Relaxed point defects in Zr8Co7Bi8 (F-43m)

Each is one defect in a periodic cell, named by the atoms that it adds and removes. Nearby atoms may have rearranged, and its site needn't be the most stable one. Unless it was free, the lattice is the bulk crystal's, which may come from another functional.

One Zr vacancy (Bi32Co28Zr31), relaxed in r2SCAN:
91
Lattice="0 12.3427 0 -12.3427 0 0 0 0 12.3427" pbc="T T T"
Co -6.169 0.007 0.007
Co -12.336 6.173 0.007
Co -3.091 9.252 0.022
Bi -7.868 1.538 1.538
Zr -4.646 1.546 1.546
Bi -1.426 1.523 1.523
Bi -10.805 4.475 1.538
Zr -7.72 4.622 1.499
Bi -4.641 4.634 1.525
Zr -10.797 7.697 1.546
Bi -7.709 7.701 1.525
Zr -4.633 7.71 1.54
Bi -1.535 7.707 1.535
Bi -4.636 10.808 1.535
Zr -1.526 10.817 1.533
Bi -10.819 10.917 1.523
Zr -1.54 4.609 1.582
Zr -7.734 10.803 1.582
Co -6.204 3.075 3.075
Co -9.268 6.139 3.075
Co -3.111 6.219 3.088
Co -6.123 9.232 3.088
Co -0.036 9.252 3.082
Co -3.09 12.307 3.082
Co -0.104 3.198 3.198
Co -9.144 12.239 3.198
Bi -10.805 1.538 4.475
Zr -7.72 1.499 4.622
Bi -4.641 1.525 4.634
Zr -1.54 1.582 4.609
Zr -10.844 4.622 4.622
Bi -7.734 4.609 4.609
Zr -4.654 4.613 4.613
Bi -10.818 7.701 4.634
Zr -7.73 7.688 4.613
Bi -4.639 7.703 4.641
Zr -1.543 7.731 4.625
Zr -10.76 10.803 4.609
Zr -4.612 10.8 4.625
Bi -1.518 10.824 4.63
Bi -1.586 4.686 4.686
Bi -7.657 10.757 4.686
Co -9.268 3.075 6.139
Co -3.084 9.259 6.145
Co -12.336 0.007 6.173
Co -3.111 3.088 6.219
Co -6.179 6.164 6.164
Co -9.255 9.232 6.219
Zr -10.797 1.546 7.697
Bi -7.709 1.525 7.701
Zr -4.633 1.54 7.71
Bi -1.535 1.535 7.707
Bi -10.818 4.634 7.701
Zr -7.73 4.613 7.688
Bi -4.639 4.641 7.703
Zr -1.543 4.625 7.731
Zr -10.803 7.71 7.71
Bi -7.702 7.703 7.703
Zr -4.62 7.723 7.723
Bi -1.528 7.702 7.702
Bi -10.807 10.808 7.707
Zr -7.717 10.8 7.731
Bi -4.641 10.815 7.702
Zr -1.544 10.799 7.716
Co -6.123 3.088 9.232
Co -9.255 6.219 9.232
Co -3.091 0.022 9.252
Co -0.036 3.082 9.252
Co -3.084 6.145 9.259
Co -12.321 9.252 9.252
Co -6.198 9.259 9.259
Co -9.261 12.307 9.252
Bi -4.636 1.535 10.808
Zr -1.526 1.533 10.817
Zr -7.734 1.582 10.803
Zr -10.76 4.609 10.803
Zr -4.612 4.625 10.8
Bi -1.518 4.63 10.824
Bi -7.657 4.686 10.757
Bi -10.807 7.707 10.808
Zr -7.717 7.731 10.8
Bi -4.641 7.702 10.815
Zr -1.544 7.716 10.799
Zr -10.809 10.817 10.817
Bi -7.713 10.824 10.824
Zr -4.627 10.799 10.799
Bi -1.532 10.811 10.811
Bi -10.819 1.523 10.917
Co -9.144 3.198 12.239
Co -3.09 3.082 12.307
Co -9.261 9.252 12.307
